Relaxed point defects in MgAl2O4 (P3m1)

Each is one defect in a periodic cell, named by the atoms that it adds and removes. Nearby atoms may have rearranged, and its site needn't be the most stable one. Unless it was free, the lattice is the bulk crystal's, which may come from another functional.

Al in place of one Mg atom (Al85Mg41O168, charge +1), loosely relaxed in r2SCAN:
294
Lattice="2.8552 14.8363 0 -11.421 9.8908 0 -2.8552 4.9454 14.067" pbc="T T T"
Al -1.455 2.456 0.015
Al -5.715 4.976 0.009
Al -0.002 4.97 0.018
Al -7.117 7.405 0.013
Al -4.314 7.404 0.005
Al -1.405 7.401 0.012
Al 1.398 7.399 0.013
Al -8.566 9.925 0.014
Al -2.855 9.92 0.012
Al -9.967 12.348 0.014
Al -1.448 12.349 0.017
Al 1.458 12.346 0.005
Al -7.159 12.353 0.009
Al -4.254 12.352 0.011
Al -5.709 14.87 0.002
Al 0.001 14.865 0.012
Al -7.113 17.296 0.006
Al -4.31 17.298 0.006
Al -1.404 17.295 0.012
Al -8.564 19.805 0.006
Al -7.163 22.237 0.009
O -5.718 6.596 1.031
O -0.003 6.589 1.04
O -8.563 11.541 1.038
O -2.851 11.541 1.039
O -5.71 16.489 1.028
O -0.001 16.484 1.038
O -8.563 21.426 1.028
O 0 1.735 1.182
O -4.365 4.077 1.161
O -1.349 4.065 1.173
O -2.861 6.686 1.16
O -9.918 9.023 1.179
O -7.227 9.026 1.168
O -4.206 9.02 1.16
O -1.51 9.018 1.162
O -5.708 11.635 1.162
O 0.012 11.633 1.167
O -10.074 13.955 1.172
O -7.056 13.969 1.16
O -4.36 13.97 1.159
O -1.336 13.969 1.17
O 1.356 13.966 1.178
O -8.566 16.576 1.16
O -2.855 16.579 1.161
O -9.914 18.909 1.16
O -7.22 18.911 1.157
O -4.205 18.913 1.157
O -5.72 21.528 1.164
Al -2.857 4.946 1.763
Al -5.711 9.893 1.761
Al -0.001 9.887 1.761
Al -8.565 14.835 1.762
Al -2.852 14.838 1.76
Al -5.713 19.782 1.756
Al -8.565 24.727 1.795
Al -2.858 8.241 2.419
Al -8.58 8.251 2.425
Al -11.421 13.172 2.428
Al -5.705 13.192 2.416
Al 0.016 13.194 2.425
Al -8.568 18.128 2.416
Al -2.858 18.137 2.417
Mg -5.719 6.6 3.031
Mg -0.003 6.584 3.036
Mg -8.554 11.547 3.022
Mg -2.847 11.543 3.035
Mg -5.71 16.486 3.026
Mg -0.01 16.491 3.022
Mg -8.566 21.416 3.016
O -2.851 4.94 3.522
O -7.324 7.525 3.542
O -4.115 7.518 3.543
O -1.601 7.515 3.543
O -2.857 9.694 3.543
O -5.72 9.891 3.521
O 0.002 9.897 3.52
O -6.961 12.466 3.542
O -4.45 12.464 3.543
O -1.242 12.469 3.543
O -11.421 14.622 3.546
O -5.707 14.64 3.543
O -8.57 14.828 3.521
O -2.844 14.836 3.52
O -9.824 17.404 3.542
O -7.311 17.405 3.541
O -4.112 17.41 3.541
O -1.602 17.412 3.542
O -8.568 19.579 3.54
O -2.857 19.588 3.541
O -5.715 19.79 3.516
O -1.255 2.544 3.569
O -8.59 9.706 3.566
O -10.165 12.435 3.569
O 1.28 12.475 3.566
O 0.026 14.65 3.566
O -6.991 22.367 3.564
O -8.566 24.727 3.575
Al -1.423 4.12 4.702
Al -2.857 6.604 4.7
Al -7.143 9.065 4.7
Al -4.276 9.062 4.7
Al -1.438 9.061 4.698
Al -5.708 11.55 4.698
Al -0.001 11.543 4.699
Al -11.421 11.555 4.721
Al -9.997 14.01 4.702
Al -7.127 14.009 4.699
Al -4.288 14.008 4.699
Al -1.422 14.009 4.699
Al 1.414 14.003 4.72
Al -8.567 16.492 4.699
Al -2.856 16.496 4.698
Al -9.988 18.949 4.697
Al -7.147 18.95 4.696
Al -4.275 18.954 4.697
Al -1.437 18.956 4.699
Al -5.71 21.435 4.698
Al -7.125 23.894 4.72
O -4.172 5.707 5.639
O -1.536 5.707 5.639
O -5.713 8.369 5.638
O -0.002 8.37 5.637
O -7.032 10.654 5.638
O -4.394 10.651 5.639
O -1.32 10.653 5.636
O -8.565 13.311 5.64
O -2.851 13.313 5.638
O -9.885 15.596 5.639
O -7.248 15.597 5.638
O -4.17 15.597 5.637
O -1.532 15.598 5.638
O -5.711 18.26 5.634
O 0.001 18.258 5.64
O -10.102 20.544 5.638
O -7.032 20.545 5.636
O -4.393 20.545 5.636
O -2.857 8.243 5.673
O -11.421 13.185 5.676
O -5.708 13.189 5.67
O 0.003 13.188 5.674
O -8.567 18.132 5.669
O -2.856 18.134 5.669
O -5.714 23.08 5.673
O -10.156 10.621 5.764
O -8.566 23.266 5.763
O -9.831 25.457 5.764
Mg -5.71 6.593 6.449
Mg -5.709 16.486 6.446
Mg -8.552 11.548 6.458
Mg -2.858 11.538 6.45
Mg -11.421 16.487 6.45
Mg -0.014 16.494 6.458
Mg -8.566 21.412 6.455
Mg -0.004 9.888 7.049
Mg -8.563 14.839 7.049
Mg -2.856 14.836 7.049
Mg -5.709 19.778 7.047
Mg -2.857 4.949 7.051
Mg -5.709 9.89 7.05
Al -8.566 24.727 7.051
Mg -2.857 8.242 7.67
Mg -11.42 13.201 7.656
Mg -5.706 13.19 7.665
Mg -0.01 13.182 7.654
Mg -8.566 18.129 7.663
Mg -2.858 18.135 7.665
Mg -5.701 23.071 7.654
O -11.421 11.357 8.263
O -9.835 23.995 8.263
O -7.296 23.995 8.263
O -1.531 4.179 8.398
O -2.855 6.471 8.401
O -5.711 6.593 8.432
O -7.039 9.128 8.397
O -4.393 9.127 8.4
O -1.322 9.129 8.399
O -5.714 11.419 8.398
O -8.571 11.537 8.427
O -2.857 11.539 8.432
O -9.888 14.07 8.398
O -7.242 14.071 8.398
O -4.173 14.073 8.399
O -1.528 14.073 8.397
O -8.564 16.36 8.399
O -2.852 16.363 8.396
O -11.42 16.485 8.432
O -5.709 16.484 8.43
O 0.006 16.482 8.426
O -10.098 19.019 8.395
O -7.035 19.018 8.395
O -4.391 19.019 8.398
O -1.321 19.016 8.398
O -11.42 21.312 8.396
O -5.714 21.31 8.396
O -8.566 21.436 8.423
Al -4.271 5.762 9.405
Al -1.438 5.765 9.405
Al -5.711 8.253 9.404
Al -9.993 10.716 9.381
Al -7.123 10.708 9.4
Al -4.297 10.708 9.404
Al -1.419 10.708 9.403
Al -8.563 13.207 9.4
Al -2.857 13.199 9.404
Al -9.981 15.657 9.404
Al -7.147 15.654 9.404
Al -4.27 15.654 9.403
Al -1.444 15.653 9.399
Al -11.42 18.147 9.402
Al -5.71 18.145 9.403
Al -0.001 18.152 9.4
Al -10.009 20.595 9.397
Al -7.124 20.594 9.398
Al -4.293 20.597 9.403
Al -8.566 23.077 9.379
Al -9.994 25.552 9.38
O -2.851 4.939 10.421
O -5.719 9.89 10.419
O -8.567 14.831 10.419
O -2.848 14.836 10.418
O -11.418 19.788 10.418
O -5.714 19.786 10.417
O -8.566 24.727 10.352
O -8.591 10.07 10.548
O -9.852 12.255 10.547
O 0.024 15.014 10.547
O -9.828 22.186 10.545
O -7.305 22.186 10.545
O -10.135 27.09 10.548
O -4.447 7.321 10.574
O -2.859 10.08 10.572
O -7.317 12.262 10.568
O -4.122 12.267 10.573
O -1.597 12.266 10.573
O -11.419 15.031 10.574
O -5.709 15.026 10.572
O -12.683 17.216 10.573
O -10.156 17.218 10.572
O -6.971 17.215 10.572
O -4.444 17.213 10.572
O -1.249 17.206 10.568
O -8.566 19.988 10.565
O -2.853 19.969 10.573
O -4.116 22.156 10.573
Mg -2.856 8.241 11.131
Mg -11.421 13.2 11.141
Mg -5.719 13.184 11.124
Mg -8.564 18.143 11.122
Mg -2.846 18.128 11.126
Mg -11.431 23.072 11.137
Mg -5.702 23.073 11.138
Al -8.579 11.535 11.711
Al -2.86 11.536 11.72
Al -11.419 16.489 11.719
Al -5.707 16.485 11.718
Al -8.566 21.443 11.708
Al -2.854 21.427 11.72
Al -11.41 26.369 11.71
Mg -2.855 4.948 12.31
Mg -5.712 9.89 12.307
Mg -8.562 14.843 12.306
Mg -2.858 14.832 12.306
Mg -11.423 19.78 12.305
Mg -5.708 19.78 12.305
Mg -8.566 24.727 12.261
O -5.711 8.07 13.026
O -7.297 10.799 13.014
O -4.138 10.795 13.028
O -1.578 10.795 13.028
O -8.577 13.017 13.016
O -2.858 13.013 13.025
O -12.7 15.746 13.029
O -10.14 15.748 13.026
O -6.986 15.749 13.025
O -4.427 15.747 13.028
O -1.273 15.741 13.013
O -11.421 17.963 13.026
O -5.704 17.963 13.028
O -9.845 20.699 13.012
O -7.285 20.701 13.012
O -4.134 20.69 13.026
O -1.575 20.69 13.03
O -8.567 22.915 13.008
O -10.136 25.633 13.01
O -7 25.637 13.013
O -11.414 27.849 13.017
O -2.856 8.237 13.199
O -11.425 13.191 13.194
O -5.714 13.187 13.188
O -8.562 18.137 13.186
O -2.848 18.132 13.194
O -11.423 23.075 13.186
O -5.712 23.081 13.187

Mg in place of one Al atom (Al83Mg43O168, charge -1), relaxed in r2SCAN:
294
Lattice="2.8552 14.8363 0 -11.421 9.8908 0 -2.8552 4.9454 14.067" pbc="T T T"
Al -1.434 2.47 0.015
Al -5.698 4.967 0.011
Al 0.002 4.989 0.005
Al -7.101 7.395 0.008
Al -4.3 7.397 0.01
Al -1.398 7.413 0.008
Al 1.404 7.417 0.008
Al -8.565 9.897 0.017
Al -2.865 9.918 0.008
Al -7.177 12.343 0.013
Al -4.271 12.343 0.008
Al -1.467 12.344 0.007
Al -9.988 12.361 0.015
Al 1.432 12.36 0.019
Al -0.002 14.843 0.016
Al -5.716 14.862 0.015
Al -7.113 17.3 0.015
Al -4.303 17.291 0.015
Al -1.391 17.286 0.013
Al -8.564 19.825 0.015
Al -7.143 22.251 0.019
O -5.694 6.583 1.034
O 0.003 6.613 1.031
O -8.566 11.541 1.034
O -2.874 11.532 1.031
O -5.711 16.484 1.039
O -0.002 16.485 1.034
O -8.565 21.43 1.038
O -0.001 1.891 1.126
O -1.36 4.122 1.149
O -9.783 8.946 1.129
O 1.216 13.892 1.129
O -10.062 14.013 1.149
O -4.363 4.072 1.164
O -2.855 6.695 1.162
O -7.172 9.008 1.151
O -4.194 9.018 1.161
O -1.513 9.016 1.161
O -5.714 11.633 1.163
O -0.035 11.599 1.151
O -7.059 13.969 1.164
O -4.377 13.964 1.163
O -1.396 13.953 1.151
O -8.56 16.589 1.163
O -2.859 16.574 1.165
O -9.91 18.912 1.164
O -7.214 18.91 1.166
O -4.196 18.9 1.164
O -5.675 21.489 1.153
Al -2.859 4.954 1.76
Al -5.701 9.89 1.76
Al -0.005 9.884 1.761
Al -8.564 14.848 1.761
Al -2.868 14.832 1.762
Al -5.701 19.773 1.764
Mg -8.566 24.727 1.754
Al -8.57 8.246 2.409
Al -2.854 8.243 2.416
Al -11.422 13.182 2.406
Al -5.716 13.186 2.417
Al 0.004 13.19 2.408
Al -8.564 18.139 2.418
Al -2.852 18.13 2.418
Mg -5.713 6.596 3.028
Mg 0.001 6.59 3.026
Mg -8.575 11.534 3.024
Mg -2.853 11.542 3.026
Mg -5.711 16.485 3.034
Mg 0.007 16.479 3.024
Mg -8.565 21.44 3.026
O -1.261 2.575 3.547
O -2.863 4.951 3.52
O -7.31 7.518 3.542
O -4.112 7.519 3.54
O -1.599 7.515 3.541
O -8.56 9.694 3.55
O -2.852 9.694 3.541
O -5.701 9.895 3.521
O 0 9.881 3.522
O -10.163 12.465 3.547
O -6.97 12.46 3.543
O -4.455 12.463 3.541
O -1.255 12.462 3.541
O 1.255 12.457 3.549
O -11.422 14.636 3.539
O -5.712 14.637 3.543
O -0.005 14.639 3.549
O -8.56 14.842 3.521
O -2.864 14.839 3.522
O -9.821 17.407 3.541
O -7.309 17.409 3.544
O -4.111 17.408 3.544
O -1.597 17.406 3.543
O -8.565 19.587 3.544
O -2.856 19.584 3.541
O -5.708 19.774 3.524
O -6.964 22.349 3.55
O -8.566 24.727 3.664
Al -1.417 4.106 4.696
Al -2.856 6.601 4.695
Al -7.156 9.065 4.698
Al -4.276 9.064 4.695
Al -1.432 9.062 4.696
Al -11.422 11.518 4.708
Al -5.71 11.547 4.696
Al 0.008 11.556 4.698
Al -10.006 13.996 4.696
Al -7.132 14.007 4.697
Al -4.288 14.008 4.696
Al -1.408 14.009 4.698
Al -8.568 16.49 4.697
Al -2.855 16.493 4.697
Al -9.987 18.953 4.697
Al -7.145 18.954 4.699
Al -4.277 18.955 4.697
Al -1.435 18.954 4.696
Al -5.717 21.449 4.699
Al -9.975 23.913 4.709
Al -7.156 23.914 4.71
O -4.177 5.709 5.637
O -1.539 5.703 5.635
O -5.711 8.372 5.635
O 0 8.364 5.639
O -7.021 10.654 5.641
O -4.388 10.653 5.637
O -1.314 10.651 5.636
O -8.563 13.317 5.64
O -2.853 13.317 5.635
O -9.885 15.593 5.634
O -7.248 15.597 5.638
O -4.175 15.598 5.638
O -1.542 15.599 5.641
O -5.71 18.258 5.64
O -0.005 18.264 5.641
O -10.103 20.536 5.643
O -7.027 20.538 5.643
O -4.395 20.545 5.637
O -2.855 8.242 5.667
O -10.092 10.659 5.692
O -11.423 13.186 5.673
O -5.709 13.188 5.669
O 0.002 13.188 5.675
O -8.567 18.13 5.671
O -2.857 18.135 5.67
O -5.711 23.08 5.676
O -8.566 23.191 5.693
O -9.896 25.495 5.692
Mg -5.714 6.598 6.445
Mg -2.849 11.542 6.443
Mg -11.422 16.478 6.444
Mg -5.712 16.484 6.446
Mg -8.554 11.545 6.456
Mg -0.011 16.492 6.458
Mg -8.566 21.418 6.461
Mg -2.856 4.945 7.046
Mg -5.708 9.89 7.046
Mg -8.57 14.833 7.047
Mg -2.854 14.838 7.047
Mg -11.419 19.781 7.048
Mg -5.71 19.784 7.049
Mg -8.566 24.727 7.07
Mg -2.853 8.242 7.661
Mg -11.423 13.178 7.663
Mg -5.709 13.188 7.663
Mg 0.008 13.194 7.665
Mg -8.567 18.13 7.665
Mg -2.856 18.136 7.663
Mg -5.716 23.083 7.666
O -1.534 4.181 8.396
O -2.855 6.472 8.395
O -5.711 6.594 8.426
O -7.029 9.126 8.396
O -4.385 9.128 8.394
O -1.321 9.129 8.396
O -11.42 11.419 8.42
O -5.707 11.417 8.394
O -8.56 11.537 8.435
O -2.852 11.544 8.424
O -9.89 14.068 8.397
O -7.245 14.071 8.394
O -4.176 14.075 8.393
O -1.531 14.078 8.397
O -8.57 16.359 8.395
O -2.857 16.366 8.396
O -11.422 16.483 8.426
O -5.715 16.484 8.425
O -0.002 16.487 8.437
O -10.098 19.017 8.4
O -7.035 19.019 8.398
O -4.391 19.019 8.397
O -1.323 19.019 8.396
O -11.417 21.31 8.398
O -5.712 21.31 8.401
O -8.566 21.427 8.442
O -9.889 23.963 8.422
O -7.242 23.961 8.42
Al -4.272 5.764 9.402
Al -1.439 5.762 9.401
Al -5.708 8.254 9.401
Al -10.001 10.707 9.412
Al -7.122 10.707 9.401
Al -4.289 10.711 9.398
Al -1.414 10.713 9.399
Al -8.564 13.196 9.402
Al -2.852 13.205 9.398
Al -9.986 15.65 9.401
Al -7.153 15.651 9.399
Al -4.275 15.655 9.399
Al -1.439 15.659 9.405
Al -11.422 18.144 9.402
Al -5.714 18.145 9.4
Al -0.001 18.147 9.405
Al -10.004 20.599 9.406
Al -7.127 20.599 9.407
Al -4.293 20.601 9.403
Al -8.565 23.092 9.415
Al -9.983 25.547 9.415
O -2.856 4.947 10.418
O -5.703 9.891 10.415
O -8.568 14.832 10.416
O -2.859 14.84 10.416
O -11.422 19.782 10.418
O -5.711 19.779 10.419
O -8.564 24.727 10.434
O -4.447 7.323 10.567
O -8.555 10.078 10.574
O -2.852 10.091 10.563
O -9.817 12.264 10.573
O -7.294 12.266 10.57
O -4.114 12.275 10.564
O -1.589 12.276 10.566
O -11.423 15.025 10.567
O -5.716 15.025 10.565
O -0.004 15.034 10.58
O -12.684 17.213 10.566
O -10.162 17.21 10.571
O -6.981 17.21 10.565
O -4.458 17.211 10.564
O -1.266 17.218 10.573
O -8.567 19.968 10.578
O -2.855 19.973 10.567
O -9.829 22.156 10.581
O -7.302 22.154 10.582
O -4.114 22.158 10.572
O -10.162 27.109 10.575
Mg -2.854 8.25 11.116
Mg -11.414 13.182 11.118
Mg -5.707 13.188 11.129
Mg -8.572 18.128 11.132
Mg -2.865 18.132 11.119
Mg -11.419 23.085 11.131
Mg -5.707 23.076 11.132
Al -8.554 11.534 11.72
Al -2.852 11.55 11.714
Al -11.428 16.48 11.723
Al -5.721 16.481 11.715
Al -0.003 16.495 11.729
Al -8.566 21.427 11.725
Al -2.849 21.426 11.724
Mg -2.855 4.945 12.311
Mg -5.694 9.886 12.304
Mg -8.578 14.823 12.305
Mg -2.859 14.854 12.305
Mg -11.427 19.782 12.308
Mg -5.709 19.776 12.309
Mg -8.561 24.732 12.32
O -5.706 8.069 13.022
O -7.27 10.791 13.023
O -4.13 10.822 13.014
O -1.572 10.824 13.015
O -8.548 13.004 13.018
O -2.853 13.034 13.019
O -12.702 15.745 13.025
O -10.146 15.743 13.022
O -7.006 15.738 13.019
O -4.451 15.739 13.014
O -1.281 15.752 13.026
O -11.426 17.962 13.021
O -5.733 17.953 13.015
O -9.848 20.693 13.028
O -7.288 20.686 13.028
O -4.134 20.687 13.022
O -1.575 20.69 13.025
O -8.562 22.907 13.029
O -10.139 25.642 13.027
O -6.97 25.623 13.02
O -11.422 27.856 13.03
O -2.855 8.286 13.15
O -11.383 13.165 13.153
O -5.709 13.188 13.187
O -8.577 18.131 13.19
O -2.894 18.112 13.153
O -11.416 23.089 13.191
O -5.704 23.07 13.192
